Relaxed crystal structures

NiTaO4 (P2/c), relaxed in r2SCAN+U:
{"group": "P2/c", "cell": {"a": 4.524, "b": 5.446, "c": 5.067, "beta": 86.26}, "sites": [["Ni", "2f", 0.5, 0.6482, 0.25], ["Ta", "2e", 0, 0.1829, 0.25], ["O", "4g", 0.2308, 0.1138, 0.9137], ["O", "4g", 0.2691, 0.3967, 0.409]]}
